Relaxed point defects in MgAl4GeN6 (P21)

Each is one defect in a periodic cell, named by the atoms that it adds and removes. Nearby atoms may have rearranged, and its site needn't be the most stable one. Unless it was free, the lattice is the bulk crystal's, which may come from another functional.

One N vacancy (Al64Ge16Mg16N95, atomic moments summing to 0.7 μB), relaxed in HSE06:
191
Lattice="6.3149 -10.0808 -0.0009 6.3149 10.0808 -0.0009 0.1882 0 16.3056" pbc="T T T"
N 7.046 -8.172 0.383
N 7.02 -3.152 0.375
Ge 7.103 0.058 0.445
N 6.921 1.894 0.355
Ge 7.094 5.063 0.436
N 7.015 6.919 0.371
Mg 3.938 -5.041 0.517
Ge 7.123 -4.999 0.455
Mg 3.988 0.04 0.544
Mg 10.268 0.006 0.518
Ge 0.806 0.062 0.464
Mg 3.954 5.07 0.534
N 4.032 -2.978 0.567
N 10.348 -2.961 0.565
N 10.348 2.067 0.558
Mg 7.174 -7.552 2.321
N 7.202 -5.467 2.286
Mg 7.182 -2.519 2.301
N 0.889 -0.439 2.284
N 7.2 -0.428 2.276
Mg 7.136 2.521 2.285
N 7.198 4.608 2.274
Mg 7.176 7.547 2.299
Ge 4.047 -2.47 2.376
Ge 10.363 -2.471 2.381
Ge 3.98 2.514 2.376
Ge 10.355 2.569 2.371
N 4.026 -5.649 2.461
N 4.023 -0.597 2.466
N 10.342 -0.608 2.463
N 4.013 4.407 2.465
Al 5.604 -5 3.248
Al 11.921 0.036 3.25
Al 5.599 5.058 3.246
N 5.51 -8.166 3.301
Al 8.773 -5.012 3.265
N 2.551 -3.121 3.271
N 5.521 -3.117 3.301
N 8.865 -3.125 3.272
Al 2.447 0.031 3.281
Al 5.609 0.039 3.261
Al 8.772 0.039 3.252
N 5.498 1.911 3.315
N 8.845 1.924 3.253
Al 8.77 5.072 3.251
N 5.519 6.945 3.302
N 2.492 1.905 3.351
N 5.631 -5.62 5.04
Al 8.788 -2.492 5.05
N 5.629 -0.583 5.048
N 8.758 -0.578 5.043
N 11.947 -0.584 5.04
Al 8.781 2.548 5.039
N 5.627 4.459 5.044
N 8.757 4.46 5.042
Al 5.598 -7.532 5.063
N 8.756 -5.616 5.06
Al 2.473 -2.499 5.055
Al 5.601 -2.492 5.065
N 2.443 -0.591 5.062
Al 5.589 2.55 5.068
Al 2.46 2.554 5.092
Al 5.602 7.585 5.062
N 7.182 -8.143 5.926
Al 4.04 -5.013 5.912
Al 7.19 -5.012 5.932
N 4.036 -3.1 5.949
N 7.197 -3.098 5.907
N 10.35 -3.095 5.947
Al 0.876 0.024 5.935
Al 4.038 0.03 5.921
Al 7.194 0.026 5.927
Al 10.355 0.03 5.911
N 7.195 1.94 5.902
N 10.344 1.944 5.938
Al 4.04 5.073 5.919
Al 7.192 5.063 5.926
N 7.196 6.976 5.907
N 4.03 1.942 5.962
Al 7.193 -7.534 7.719
N 4.049 -5.619 7.707
N 7.194 -5.618 7.721
Al 4.041 -2.493 7.728
Al 7.202 -2.494 7.71
Al 10.356 -2.492 7.726
N 0.88 -0.582 7.723
N 4.047 -0.579 7.715
N 7.199 -0.578 7.717
N 10.363 -0.577 7.707
Al 4.041 2.549 7.735
Al 7.204 2.545 7.705
Al 10.356 2.547 7.718
N 4.047 4.464 7.714
N 7.198 4.461 7.716
Al 7.201 7.584 7.71
N 5.62 -8.14 8.593
Al 5.619 -5.014 8.598
Al 8.78 -5.011 8.579
N 2.461 -3.098 8.596
N 5.626 -3.099 8.589
N 8.776 -3.097 8.595
Al 2.465 0.028 8.58
Al 5.622 0.026 8.595
Al 8.785 0.028 8.576
Al 11.934 0.025 8.598
N 2.455 1.943 8.594
N 5.629 1.941 8.582
N 8.781 1.942 8.584
Al 5.622 5.066 8.596
Al 8.784 5.069 8.575
N 5.626 6.982 8.589
Al 5.63 -7.535 10.381
N 5.627 -5.62 10.403
N 8.787 -5.616 10.357
Al 2.469 -2.489 10.391
Al 5.631 -2.495 10.379
Al 8.784 -2.49 10.39
N 2.473 -0.577 10.359
N 5.629 -0.581 10.398
N 8.794 -0.578 10.354
N 11.941 -0.58 10.402
Al 5.637 2.545 10.369
Al 2.465 2.551 10.385
Al 8.795 2.552 10.375
N 5.628 4.461 10.399
N 8.794 4.466 10.353
Al 5.63 7.587 10.379
Al 7.224 -5.011 11.245
Al 0.909 0.029 11.246
Al 4.037 0.029 11.248
Al 7.228 0.031 11.235
N 4.061 1.939 11.229
N 7.212 1.94 11.231
Al 7.227 5.076 11.235
N 7.193 -8.14 11.266
Al 4.037 -5.011 11.257
N 4.065 -3.099 11.259
N 7.194 -3.102 11.264
N 10.379 -3.1 11.258
Al 10.351 0.028 11.257
N 10.383 1.941 11.26
Al 4.035 5.07 11.252
N 7.194 6.986 11.264
N 3.963 -5.638 13.036
N 7.307 -5.642 13.008
Al 4.049 -2.485 13.048
Al 10.362 -2.491 13.049
N 0.994 -0.601 13.013
N 3.962 -0.603 13.029
N 7.311 -0.611 12.995
N 10.277 -0.606 13.036
Al 4.064 2.554 13.01
Al 7.245 2.568 13.015
N 3.96 4.438 13.026
N 7.315 4.45 12.992
Al 7.222 -7.52 13.058
Al 7.219 -2.489 13.057
Al 10.371 2.559 13.051
Al 7.217 7.596 13.059
N 2.498 1.917 13.829
N 8.804 1.912 13.834
Ge 8.786 -5.004 13.936
N 2.483 -3.121 13.854
N 8.797 -3.139 13.851
Ge 2.473 0.058 13.922
Ge 8.776 0.052 13.92
N 5.661 2.089 13.896
Ge 8.779 5.092 13.932
N 5.63 -7.988 14.029
Mg 5.648 -5.037 14.003
N 5.619 -2.95 14.024
Mg 5.653 0.012 13.98
Mg 11.962 0.007 14
Mg 5.648 5.028 13.996
N 5.619 7.128 14.025
N 8.789 -0.438 15.738
N 8.782 4.569 15.735
N 8.812 -5.528 15.755
Mg 2.567 -2.488 15.793
Mg 8.879 -2.498 15.783
N 2.518 -0.39 15.762
Mg 2.631 2.5 15.778
Ge 5.582 2.515 15.767
Mg 8.837 2.509 15.785
Ge 5.722 -7.507 15.858
N 5.817 -5.664 15.926
Ge 5.71 -2.477 15.853
N 5.806 -0.628 15.915
N 12.145 -0.623 15.922
N 5.782 4.38 15.917
Ge 5.717 7.61 15.853

One N vacancy (Al64Ge16Mg16N95, charge -1), relaxed in HSE06:
191
Lattice="6.3149 -10.0808 -0.0009 6.3149 10.0808 -0.0009 0.1882 0 16.3056" pbc="T T T"
N 6.888 1.893 0.33
N 7.053 -8.174 0.377
N 7.016 -3.159 0.376
Ge 7.088 0.066 0.439
Ge 7.082 5.047 0.424
N 7.021 6.911 0.368
Mg 3.935 -5.055 0.518
Ge 7.124 -5.008 0.458
Mg 10.265 -0.001 0.517
Ge 0.815 0.062 0.465
Mg 3.964 5.042 0.546
N 4.032 -3.002 0.574
N 10.349 -2.971 0.567
Mg 4.007 0.168 0.563
N 10.342 2.062 0.552
Mg 7.185 -7.564 2.325
N 7.194 -5.472 2.292
Mg 7.172 -2.52 2.3
N 0.883 -0.447 2.286
N 7.188 -0.43 2.275
Ge 3.905 2.458 2.326
Mg 7.088 2.51 2.267
N 7.187 4.603 2.271
Mg 7.17 7.537 2.298
Ge 4.039 -2.468 2.373
Ge 10.357 -2.482 2.382
Ge 10.343 2.561 2.367
N 4.018 -5.657 2.465
N 4.013 -0.604 2.47
N 10.334 -0.614 2.465
N 3.997 4.399 2.481
Al 5.599 -5.004 3.245
Al 8.758 0.037 3.246
Al 11.918 0.032 3.245
N 8.826 1.923 3.246
Al 5.576 5.038 3.243
Al 8.757 5.065 3.245
N 5.5 -8.17 3.299
Al 8.774 -5.023 3.27
N 2.545 -3.129 3.275
N 5.513 -3.123 3.305
N 8.855 -3.126 3.277
Al 2.439 0.041 3.291
Al 5.593 0.051 3.263
N 5.47 1.91 3.33
N 5.514 6.938 3.305
N 2.449 1.899 3.426
N 5.627 -5.621 5.042
Al 8.782 -2.492 5.049
N 8.751 -0.577 5.044
N 11.944 -0.585 5.042
Al 8.769 2.545 5.031
N 8.751 4.458 5.044
Al 5.596 -7.534 5.059
N 8.748 -5.608 5.079
Al 2.469 -2.502 5.054
Al 5.594 -2.491 5.063
N 2.437 -0.601 5.075
N 5.622 -0.586 5.055
Al 5.573 2.547 5.06
Al 2.447 2.558 5.12
N 5.621 4.46 5.055
Al 5.599 7.582 5.059
Al 4.035 -5.014 5.908
Al 7.182 -5.008 5.936
N 7.19 -3.095 5.912
Al 0.872 0.027 5.938
Al 4.032 0.034 5.923
Al 7.186 0.03 5.926
Al 10.351 0.03 5.906
N 7.188 1.942 5.905
N 10.337 1.944 5.933
Al 4.036 5.074 5.921
Al 7.186 5.061 5.924
N 7.192 6.974 5.912
N 7.163 -8.141 5.952
N 4.032 -3.103 5.953
N 10.345 -3.092 5.951
N 4.024 1.944 5.983
Al 7.186 -7.53 7.729
N 4.049 -5.617 7.706
N 7.19 -5.612 7.729
Al 4.039 -2.489 7.728
Al 7.199 -2.489 7.712
Al 10.355 -2.489 7.727
N 0.878 -0.581 7.729
N 4.045 -0.577 7.721
N 7.198 -0.575 7.719
N 10.364 -0.575 7.707
Al 7.203 2.547 7.702
Al 10.357 2.549 7.711
Al 4.04 2.553 7.744
N 4.045 4.469 7.722
N 7.198 4.464 7.719
Al 7.2 7.587 7.71
N 5.613 -8.137 8.6
Al 5.617 -5.01 8.602
Al 8.778 -5.007 8.582
N 2.46 -3.094 8.597
N 5.624 -3.095 8.593
N 8.774 -3.092 8.597
Al 2.464 0.032 8.583
Al 5.622 0.031 8.597
Al 8.785 0.031 8.575
Al 11.933 0.028 8.601
N 2.45 1.947 8.599
N 5.631 1.945 8.584
N 8.786 1.944 8.575
Al 5.622 5.069 8.598
Al 8.786 5.073 8.572
N 5.625 6.985 8.592
N 8.803 4.471 10.347
Al 5.632 -7.532 10.385
N 5.629 -5.616 10.404
N 8.787 -5.611 10.358
Al 2.472 -2.483 10.393
Al 5.633 -2.49 10.384
Al 8.785 -2.487 10.394
N 2.475 -0.573 10.361
N 5.632 -0.577 10.399
N 8.799 -0.577 10.352
N 11.944 -0.577 10.405
Al 5.645 2.547 10.371
Al 2.465 2.555 10.389
Al 8.808 2.556 10.362
N 5.633 4.465 10.4
Al 5.632 7.59 10.382
Al 7.233 0.036 11.236
N 4.06 1.942 11.214
N 7.234 1.942 11.2
Al 7.235 5.083 11.232
N 7.193 -8.137 11.266
Al 4.04 -5.006 11.261
Al 7.226 -5.009 11.251
N 4.066 -3.094 11.261
N 7.195 -3.099 11.266
N 10.381 -3.098 11.256
Al 0.912 0.032 11.253
Al 4.04 0.035 11.253
Al 10.354 0.03 11.26
N 10.387 1.943 11.258
Al 4.038 5.071 11.255
N 7.198 6.992 11.263
N 3.972 -5.636 13.035
N 7.309 -5.641 13.01
N 1.002 -0.601 13.017
N 3.967 -0.599 13.029
N 7.315 -0.613 12.992
N 10.281 -0.609 13.035
Al 4.08 2.551 13.005
Al 7.272 2.575 12.982
N 3.961 4.44 13.023
N 7.335 4.461 12.979
Al 7.231 -7.521 13.066
Al 4.054 -2.479 13.055
Al 7.22 -2.489 13.065
Al 10.366 -2.495 13.054
Al 10.381 2.56 13.053
Al 7.223 7.597 13.066
N 2.504 1.921 13.823
N 8.817 1.911 13.825
N 5.707 2.097 13.8
Ge 8.791 -5.012 13.945
N 2.491 -3.116 13.86
N 8.8 -3.143 13.852
Ge 2.482 0.066 13.933
Ge 8.778 0.051 13.922
Ge 8.788 5.095 13.936
N 5.636 -7.991 14.027
Mg 5.653 -5.036 14.011
N 5.622 -2.952 14.028
Mg 5.658 0.035 13.985
Mg 11.967 0.003 14.006
Mg 5.659 5.012 13.993
N 5.624 7.125 14.022
N 8.784 -0.444 15.736
Ge 5.504 2.48 15.691
N 8.785 4.561 15.731
N 8.812 -5.532 15.759
Mg 2.578 -2.476 15.806
Mg 8.877 -2.506 15.788
N 2.534 -0.384 15.772
Mg 2.699 2.482 15.81
Mg 8.812 2.502 15.784
Ge 5.727 -7.514 15.861
N 5.816 -5.671 15.929
Ge 5.702 -2.475 15.864
N 5.79 -0.633 15.921
N 12.149 -0.63 15.925
N 5.782 4.371 15.901
Ge 5.72 7.6 15.856
